Relaxed structures from a DFT study of the CsCl-type RuAl(110) / 28.6 O atoms per nm² / CsCl-type RuAl(110) junction

They can include metastable forms and reference structures, such as a clean host or a free molecule. Learned potentials proposed many of the starting structures, and made any amorphous part.

One of the parted halves (Al34O17Ru30), relaxed in r2SCAN with the first 20 atoms held:
81
Lattice="7.3069 0 0 2.4356 8.6113 0 0 0 39" pbc="T T F"
Ru 3.653 0 6.5
Al 6.089 0.861 6.5
Ru 1.218 1.722 6.5
Al 3.653 2.583 6.5
Ru 6.089 3.445 6.5
Al 1.218 4.306 6.5
Ru 3.653 5.167 6.5
Al 6.089 6.028 6.5
Ru 8.525 6.889 6.5
Al 3.653 7.75 6.5
Ru 0 0 8.609
Al 2.436 0.861 8.609
Ru 4.871 1.722 8.609
Al 7.307 2.583 8.609
Ru 2.436 3.445 8.609
Al 4.871 4.306 8.609
Ru 7.307 5.167 8.609
Al 2.436 6.028 8.609
Ru 4.871 6.889 8.609
Al 7.307 7.75 8.609
Al 6.068 0.874 10.663
Ru 1.209 1.724 10.704
Al 3.671 2.571 10.667
Ru 6.083 3.453 10.734
Al 8.514 4.315 10.66
Al 6.087 6.029 10.697
Al 3.673 7.727 10.671
Ru 6.092 8.601 10.707
Ru 3.64 5.159 10.773
Ru 8.542 6.889 10.795
Al 2.439 0.854 12.687
Ru 7.289 0.043 12.828
Al 7.304 2.603 12.754
Ru 2.421 3.426 12.815
Al 4.881 4.323 12.823
Al 7.284 7.795 12.797
Ru 4.877 1.71 12.92
Ru 7.344 5.182 12.911
Al 2.471 6.017 12.92
Ru 4.842 6.901 12.899
Ru 1.225 1.7 14.824
Ru 6.16 3.403 14.843
Ru 3.438 0.151 14.88
Ru 3.616 2.815 14.931
Ru 3.435 7.789 14.944
Ru 6.11 0.583 14.983
Ru 1.428 4.274 14.979
Ru 6.62 6.431 14.966
Ru 4.18 5.317 15.305
Ru 8.89 6.517 15.833
Al 7.257 2.26 16.934
Al 6.117 5.026 16.92
Al 4.21 1.294 17.069
Al 2.991 4.172 17.211
Al 4.52 7.389 17.352
O 5.96 1.109 17.593
O 6.848 3.757 17.885
O 3.289 0.005 18.043
O 3.794 2.774 18.14
O 5.343 5.975 18.256
Al 8.941 6.669 18.272
O 0.934 1.832 18.557
O 2.222 5.001 18.68
O 3.164 7.615 18.688
Al 6.853 0.686 19.195
O 8.102 7.857 19.442
Al 7.446 3.455 19.553
Al 6.41 8.228 19.644
Al 4.558 2.657 19.751
Al 1.936 1.613 20.042
O 6.193 2.208 20.023
Al 5.54 5.51 19.975
O 7.114 4.993 20.265
O 3.634 1.238 20.35
O 4.303 4.275 20.39
Al 2.539 4.738 20.438
Al 3.528 7.46 20.548
O 1.671 3.227 20.603
O 5.291 7.179 20.562
O 0.762 0.518 20.723
O 2.632 6.222 21.239

One of the parted halves (Al25ORu29), relaxed in r2SCAN with the first 20 atoms held:
55
Lattice="7.3069 0 0 2.4356 8.6113 0 0 0 39" pbc="T T F"
Al 4.434 0.126 30.048
Ru 6.87 0.987 30.048
Al 1.999 1.849 30.048
Ru 4.434 2.71 30.048
Al 6.87 3.571 30.048
Ru 1.999 4.432 30.048
Al 4.434 5.293 30.048
Ru 6.87 6.154 30.048
Al 1.999 7.015 30.048
Ru 4.434 7.876 30.048
Al 0.781 0.126 32.157
Ru 3.216 0.987 32.157
Al 5.652 1.849 32.157
Ru 0.781 2.71 32.157
Al 3.216 3.571 32.157
Ru 5.652 4.432 32.157
Al 8.088 5.293 32.157
Ru 3.216 6.154 32.157
Al 5.652 7.015 32.157
Ru 8.088 7.876 32.157
O 5.124 4.013 20.876
Al 4.368 2.632 21.847
Al 6.763 3.612 21.903
Al 4.688 5.463 21.931
Al 6.913 8.572 21.982
Ru 5.909 1.601 23.425
Ru 7.9 5.315 23.506
Ru 5.667 7.11 23.529
Ru 3.152 1.255 23.641
Ru 0.862 0.174 23.675
Ru 0.831 2.708 23.8
Al 3.06 3.796 23.779
Ru 3.157 6.242 23.754
Ru 5.556 4.358 23.921
Ru 8.301 7.686 23.867
Ru 6.911 0.961 25.741
Ru 4.516 2.617 25.711
Ru 6.821 6.19 25.68
Ru 4.464 7.886 25.733
Al 4.433 0.126 25.78
Ru 1.909 4.496 25.809
Al 2.035 1.885 25.909
Al 6.893 3.562 25.911
Al 4.355 5.291 25.9
Al 2.039 6.998 26.001
Ru 3.22 0.969 27.924
Ru 0.783 2.705 27.949
Al 3.228 3.558 27.929
Ru 5.651 4.444 27.924
Ru 8.075 7.897 27.93
Al 0.786 0.128 27.966
Al 5.64 1.866 27.964
Al 8.079 5.304 27.972
Ru 3.232 6.152 27.974
Al 5.661 7.014 27.963

One of the parted halves (Al34O16Ru30), relaxed in r2SCAN with the first 20 atoms held:
80
Lattice="7.3069 0 0 2.4356 8.6113 0 0 0 39" pbc="T T F"
Ru 3.653 0 6.5
Al 6.089 0.861 6.5
Ru 1.218 1.722 6.5
Al 3.653 2.583 6.5
Ru 6.089 3.445 6.5
Al 1.218 4.306 6.5
Ru 3.653 5.167 6.5
Al 6.089 6.028 6.5
Ru 8.525 6.889 6.5
Al 3.653 7.75 6.5
Ru 0 0 8.609
Al 2.436 0.861 8.609
Ru 4.871 1.722 8.609
Al 7.307 2.583 8.609
Ru 2.436 3.445 8.609
Al 4.871 4.306 8.609
Ru 7.307 5.167 8.609
Al 2.436 6.028 8.609
Ru 4.871 6.889 8.609
Al 7.307 7.75 8.609
Ru 3.637 0.003 10.714
Al 6.071 0.867 10.694
Ru 1.222 1.708 10.72
Al 3.647 2.583 10.701
Ru 6.077 3.454 10.719
Al 1.231 4.285 10.701
Ru 3.662 5.158 10.723
Al 6.091 6.031 10.679
Ru 8.53 6.877 10.711
Al 3.648 7.744 10.708
Al 7.292 2.587 12.695
Al 2.474 6.019 12.749
Al 7.332 7.78 12.688
Al 2.443 0.85 12.825
Al 4.861 4.316 12.817
Ru 7.307 0.033 12.911
Ru 4.812 1.756 12.929
Ru 7.303 5.177 12.891
Ru 4.924 6.877 12.888
Ru 2.452 3.43 12.961
Ru 1.079 1.794 14.825
Ru 8.53 6.928 14.759
Ru 6.151 3.31 14.856
Ru 3.663 5.227 14.882
Ru 6.188 8.399 14.866
Ru 8.447 4.351 14.994
Ru 3.674 7.804 14.956
Ru 6.171 5.866 15.088
Ru 5.935 0.873 15.171
Ru 3.57 2.469 15.266
Al 2.411 0.699 16.865
Al 2.617 3.905 16.989
Al 9.595 8.295 16.961
Al 5.308 4.509 17.146
Al 7.804 5.876 17.07
Al 4.857 1.659 17.249
O 0.977 0.69 18.007
O 3.79 4.919 18.029
O 9.02 6.928 17.953
O 3.667 0.698 18.318
O 5.492 2.981 18.286
O 1.43 4.361 18.265
O 6.493 5.6 18.391
Al 2.605 5.8 19.023
Al 0.614 1.119 19.639
Al 7.603 4.425 19.634
Al 5.615 6.154 19.87
Al 3.63 0.583 20.105
O 7.403 2.699 20.074
Al 5.587 2.946 20.083
O 3.929 6.568 20.075
O 9.258 8.496 20.218
O 8.639 5.668 20.358
O 5.974 4.608 20.593
O 6.567 7.506 20.628
O 1.949 0.56 20.718
O 4.542 1.84 20.79
Al 8.289 7.254 21.106
Al 3.351 7.809 21.244
O 2.184 7.294 22.384

One of the parted halves (Al25O2Ru29), relaxed in r2SCAN with the first 20 atoms held:
56
Lattice="7.3069 0 0 2.4356 8.6113 0 0 0 39" pbc="T T F"
Al 4.434 0.126 30.048
Ru 6.87 0.987 30.048
Al 1.999 1.849 30.048
Ru 4.434 2.71 30.048
Al 6.87 3.571 30.048
Ru 1.999 4.432 30.048
Al 4.434 5.293 30.048
Ru 6.87 6.154 30.048
Al 1.999 7.015 30.048
Ru 4.434 7.876 30.048
Al 0.781 0.126 32.157
Ru 3.216 0.987 32.157
Al 5.652 1.849 32.157
Ru 0.781 2.71 32.157
Al 3.216 3.571 32.157
Ru 5.652 4.432 32.157
Al 8.088 5.293 32.157
Ru 3.216 6.154 32.157
Al 5.652 7.015 32.157
Ru 8.088 7.876 32.157
O 5.814 4.017 20.749
Al 4.66 2.708 21.398
O 3.424 3.998 21.473
Al 4.76 5.281 21.782
Al 4.354 0.052 21.947
Al 7.011 3.658 22.028
Al 2.941 3.815 23.257
Ru 5.76 1.68 23.416
Ru 5.592 7.09 23.459
Ru 0.835 0.146 23.559
Ru 7.928 5.337 23.634
Ru 3.158 1.184 23.829
Ru 8.238 7.741 23.833
Ru 0.863 2.652 23.883
Ru 3.155 6.232 23.855
Ru 5.52 4.374 23.953
Ru 6.888 0.964 25.67
Ru 4.509 2.653 25.676
Ru 1.973 4.452 25.73
Ru 6.785 6.21 25.701
Ru 4.447 7.901 25.687
Al 4.437 0.125 25.848
Al 6.906 3.581 25.932
Al 4.367 5.305 25.941
Al 2.029 1.867 25.987
Al 2.011 6.997 25.986
Al 0.776 0.128 27.948
Al 5.637 1.859 27.936
Al 3.227 3.564 27.94
Ru 5.656 4.443 27.939
Al 8.096 5.291 27.933
Ru 8.075 7.885 27.938
Ru 3.222 0.97 27.951
Ru 0.775 2.702 27.962
Ru 3.225 6.161 27.973
Al 5.651 7.018 27.965

One of the parted halves (Al22Ru30, net moment 3.3 μB), relaxed in r2SCAN with the first 20 atoms held:
52
Lattice="7.3069 0 0 2.4356 8.6113 0 0 0 39" pbc="T T F"
Ru 3.653 0 6.5
Al 6.089 0.861 6.5
Ru 1.218 1.722 6.5
Al 3.653 2.583 6.5
Ru 6.089 3.445 6.5
Al 1.218 4.306 6.5
Ru 3.653 5.167 6.5
Al 6.089 6.028 6.5
Ru 8.525 6.889 6.5
Al 3.653 7.75 6.5
Ru 0 0 8.609
Al 2.436 0.861 8.609
Ru 4.871 1.722 8.609
Al 7.307 2.583 8.609
Ru 2.436 3.445 8.609
Al 4.871 4.306 8.609
Ru 7.307 5.167 8.609
Al 2.436 6.028 8.609
Ru 4.871 6.889 8.609
Al 7.307 7.75 8.609
Ru 3.648 0.009 10.711
Al 6.09 0.861 10.696
Ru 1.223 1.714 10.712
Al 3.649 2.591 10.703
Ru 6.089 3.444 10.711
Al 1.221 4.302 10.701
Ru 3.654 5.167 10.715
Al 6.086 6.031 10.7
Ru 8.525 6.888 10.71
Al 3.658 7.743 10.703
Al 7.313 2.577 12.698
Al 4.884 4.3 12.722
Al 2.424 6.034 12.721
Al 7.304 7.759 12.693
Al 2.438 0.862 12.765
Ru 0.014 0.007 12.981
Ru 4.862 1.717 12.975
Ru 2.428 3.441 12.984
Ru 7.307 5.169 12.986
Ru 4.879 6.895 12.984
Ru 3.653 5.163 14.744
Ru 1.186 1.791 14.801
Ru 6.136 3.389 14.789
Ru 8.484 6.949 14.781
Ru 6.141 8.54 14.795
Ru 6.09 0.872 15.08
Ru 3.637 2.501 15.107
Ru 8.476 4.369 15.134
Ru 6.124 5.971 15.128
Ru 3.68 7.826 15.11
Al 4.773 4.225 16.695
Al 2.523 6.095 16.692

One of the parted halves (Al37O18Ru29, net moment 2.9 μB), relaxed in r2SCAN with the first 20 atoms held:
84
Lattice="7.3069 0 0 2.4356 8.6113 0 0 0 39" pbc="T T F"
Al 4.434 0.126 30.048
Ru 6.87 0.987 30.048
Al 1.999 1.849 30.048
Ru 4.434 2.71 30.048
Al 6.87 3.571 30.048
Ru 1.999 4.432 30.048
Al 4.434 5.293 30.048
Ru 6.87 6.154 30.048
Al 1.999 7.015 30.048
Ru 4.434 7.876 30.048
Al 0.781 0.126 32.157
Ru 3.216 0.987 32.157
Al 5.652 1.849 32.157
Ru 0.781 2.71 32.157
Al 3.216 3.571 32.157
Ru 5.652 4.432 32.157
Al 8.088 5.293 32.157
Ru 3.216 6.154 32.157
Al 5.652 7.015 32.157
Ru 8.088 7.876 32.157
O 5.752 4.062 17.271
O 4.882 1.284 17.488
O 6.579 7.035 17.487
Al 6.783 5.347 17.81
Al 5.986 2.521 17.979
O 8.524 5.099 17.966
O 9.35 8.018 18.038
Al 7.623 8.296 18.026
O 7.704 2.21 18.215
O 3.118 3.216 18.401
O 3.948 6.079 18.396
O 2.398 0.249 18.475
Al 2.286 6.367 18.655
Al 0.747 0.567 18.817
Al 1.476 3.529 18.804
Al 3.67 1.537 19.009
Al 4.5 4.42 18.988
Al 5.376 7.151 19.047
O 6.05 5.398 19.4
O 5.221 2.738 19.597
O 7.017 8.522 19.681
O 1.949 6.536 20.359
O 0.508 0.553 20.54
O 8.338 3.891 20.461
O 3.035 1.819 20.682
O 3.774 4.54 20.715
O 5.131 7.28 20.815
Al 4.451 2.814 21.431
Al 2.087 5.085 21.485
Al 6.524 8.295 21.549
Al 9.512 7.86 21.617
Al 1.642 1.391 21.788
Al 7.127 3.67 21.832
Al 4.755 5.794 21.768
Ru 5.747 1.806 23.396
Ru 5.558 4.385 23.613
Ru 7.952 5.327 23.649
Ru 3.113 6.122 23.611
Ru 8.013 7.878 23.562
Ru 3.278 0.974 23.708
Ru 0.858 0.021 23.789
Ru 0.876 2.688 23.763
Ru 5.609 7.037 23.84
Al 3.181 3.564 23.863
Ru 6.901 0.987 25.745
Al 4.477 0.135 25.846
Ru 4.517 2.663 25.756
Al 6.858 3.564 25.843
Ru 1.92 4.482 25.802
Al 4.381 5.24 25.82
Ru 6.821 6.152 25.835
Al 9.257 7.033 25.826
Al 2.054 1.876 25.884
Ru 4.444 7.865 25.895
Ru 3.218 0.974 27.924
Ru 0.781 2.71 27.925
Al 3.226 3.567 27.947
Ru 5.649 4.438 27.915
Ru 3.224 6.173 27.902
Ru 8.086 7.874 27.923
Al 0.751 0.153 27.993
Al 5.648 1.853 27.967
Al 8.102 5.285 27.992
Al 5.667 7.005 28.017
